Relaxed surfaces of Sn2AsIn (Pmmn)

Miller indices refer to the conventional cell with roughly a = 4.4 Å, b = 8.9 Å, c = 6.3 Å. A slab's termination, or an adsorbate's site, needn't be the most stable one. Unless it was free, the lattice is the bulk crystal's, which may come from another functional.

A (011) slab (12 As, 12 In and 24 Sn atoms), relaxed in r2SCAN+rVV10:
48
Lattice="8.9352 0 0 0 10.9619 0 0 0 28.5116" pbc="T T F"
Sn 6.282 3.744 7.018
Sn 0.436 3.755 6.984
Sn 7.835 10.687 7.794
In 0.938 6.443 7.929
In 5.782 6.442 7.928
As 3.364 7.739 8.485
As 7.826 8.084 8.589
Sn 3.368 10.36 8.91
As 1.085 3.104 9.538
As 5.651 3.106 9.583
Sn 0.882 0.454 9.734
Sn 5.854 0.456 9.732
In 3.354 3.899 10.723
In 7.852 3.94 10.851
Sn 3.379 6.739 10.991
Sn 7.824 6.799 10.962
Sn 1.136 7.789 12.34
Sn 5.601 7.817 12.368
In 1.124 10.61 12.475
In 5.624 10.64 12.474
Sn 3.324 3.196 13.473
Sn 7.889 3.221 13.575
As 3.37 0.543 13.665
As 7.847 0.572 13.717
As 1.138 6.738 14.774
As 5.593 6.753 14.802
Sn 5.579 4.099 14.87
Sn 1.17 4.095 15.049
In 3.354 7.633 16.021
In 7.845 7.631 16.011
Sn 3.393 10.46 16.111
Sn 7.817 10.455 16.138
Sn 1.142 0.497 17.487
Sn 5.6 0.595 17.485
In 5.586 3.464 17.604
In 1.15 3.311 17.78
Sn 3.074 6.822 18.763
Sn 8.123 6.826 18.754
As 7.799 4.183 18.907
As 3.408 4.181 18.955
Sn 5.6 7.766 19.472
As 5.608 10.345 19.895
As 1.149 10.403 19.953
In 7.841 0.876 20.545
In 3.388 0.879 20.564
Sn 1.129 7.754 20.694
Sn 4.056 3.516 21.509
Sn 7.171 3.517 21.468

A (101) slab (6 As, 6 In and 12 Sn atoms), relaxed in r2SCAN+rVV10:
24
Lattice="7.7558 0 0 0 8.9426 0 0 0 22.8438" pbc="T T F"
As 6.279 6.707 7.103
Sn 2.461 4.533 7.207
Sn 2.461 8.881 7.207
In 5.984 2.236 7.845
Sn 7.507 4.606 8.066
Sn 7.507 8.808 8.066
As 3.365 2.236 8.226
In 3.959 6.707 8.379
In 3.603 2.236 10.922
Sn 0.053 4.525 10.935
Sn 0.053 8.889 10.935
As 4.085 6.707 11.097
As 1.097 2.236 11.747
Sn 5.129 0.054 11.909
Sn 5.129 4.417 11.909
In 1.579 6.707 11.921
In 1.223 2.236 14.465
As 1.818 6.707 14.617
Sn 5.431 0.135 14.777
Sn 5.431 4.337 14.777
In 6.954 6.707 14.999
Sn 2.721 0.062 15.637
Sn 2.721 4.409 15.637
As 6.659 2.236 15.741

A (021) slab (6 As, 6 In and 12 Sn atoms), relaxed in r2SCAN+rVV10 with the first 8 atoms held:
24
Lattice="4.4676 0 0 0 15.5158 0 0 0 22.7482" pbc="T T F"
As 1.117 5.676 10.824
Sn 3.351 1.904 10.851
Sn 3.351 9.616 10.915
In 1.117 13.77 11.061
In 3.351 6.9 11.687
Sn 1.117 11.054 11.833
Sn 1.117 3.25 11.897
As 3.351 14.994 11.924
As 1.117 0.37 6.947
Sn 3.351 12.322 6.9
Sn 3.351 4.196 7.323
In 3.351 1.39 7.973
In 1.117 8.497 8.044
Sn 1.117 5.665 8.12
As 3.351 9.967 8.232
Sn 1.117 13.605 8.21
Sn 3.351 7.065 14.538
As 1.117 10.703 14.516
Sn 3.351 15.004 14.628
In 3.351 12.173 14.704
In 1.117 3.764 14.775
Sn 1.117 0.958 15.426
As 3.351 4.784 15.801
Sn 1.117 8.348 15.849

A (111) slab (8 As, 8 In and 16 Sn atoms), relaxed in r2SCAN+rVV10:
32
Lattice="7.7558 0 0 2.5735 9.6595 0 0 0 27.2839" pbc="T T F"
Sn 3.373 2.18 7.187
In 8.542 3.602 7.823
As 5.685 3.708 8.097
Sn 2.052 6.085 8.799
Sn 4.875 6.089 8.838
As 8.936 8.568 8.817
Sn 2.568 0.945 9.717
In 6.622 8.168 10.053
Sn 7.606 0.497 10.532
In 6.131 2.924 10.638
As 3.645 2.581 11.528
Sn 2.669 5.048 11.49
Sn 7.695 4.637 12.309
As 6.618 7.063 12.499
Sn 2.607 9.096 13.152
In 4.105 6.697 13.292
In 3.65 1.582 13.992
Sn 7.722 8.842 14.132
As 1.137 1.216 14.785
Sn 7.816 3.642 14.975
Sn 5.087 3.231 15.794
As 4.111 5.698 15.756
In 1.624 5.355 16.646
Sn 7.906 7.782 16.752
In 1.133 0.11 17.231
Sn 5.187 7.333 17.567
Sn 2.881 2.189 18.446
Sn 5.704 2.194 18.485
As 9.149 9.37 18.467
As 2.071 4.571 19.187
In 6.97 4.677 19.461
Sn 4.382 6.099 20.096

A (031) slab (8 As, 8 In and 16 Sn atoms), relaxed in r2SCAN+rVV10 with the first 10 atoms held:
32
Lattice="4.4676 0 0 0 21.0167 0 0 0 25.1887" pbc="T T F"
In 3.351 2.409 11.1
Sn 3.351 18.36 11.145
Sn 1.117 19.868 11.941
In 1.117 14.803 11.986
Sn 3.351 10.687 12.565
As 3.351 16.158 12.624
As 1.117 6.791 13.16
Sn 1.117 12.262 13.219
Sn 3.351 3.081 13.842
In 3.351 8.146 13.797
As 1.117 16.113 7.547
Sn 1.117 0.787 7.833
Sn 3.351 20.059 7.91
Sn 3.351 12.592 8.153
In 3.351 17.247 8.43
Sn 1.117 14.101 9.223
Sn 3.351 4.796 9.535
In 1.117 8.988 9.937
As 3.351 10.505 9.881
As 1.117 1.061 10.498
Sn 1.117 6.204 10.507
Sn 1.117 4.582 14.583
In 1.117 20.928 14.679
Sn 3.351 16.637 15.269
As 3.351 1.097 15.549
Sn 1.117 18.255 15.729
As 1.117 12.373 15.928
In 3.351 13.855 15.851
Sn 3.351 8.813 16.573
In 1.117 5.89 17.09
Sn 1.117 10.302 17.698
As 3.351 6.73 18.234
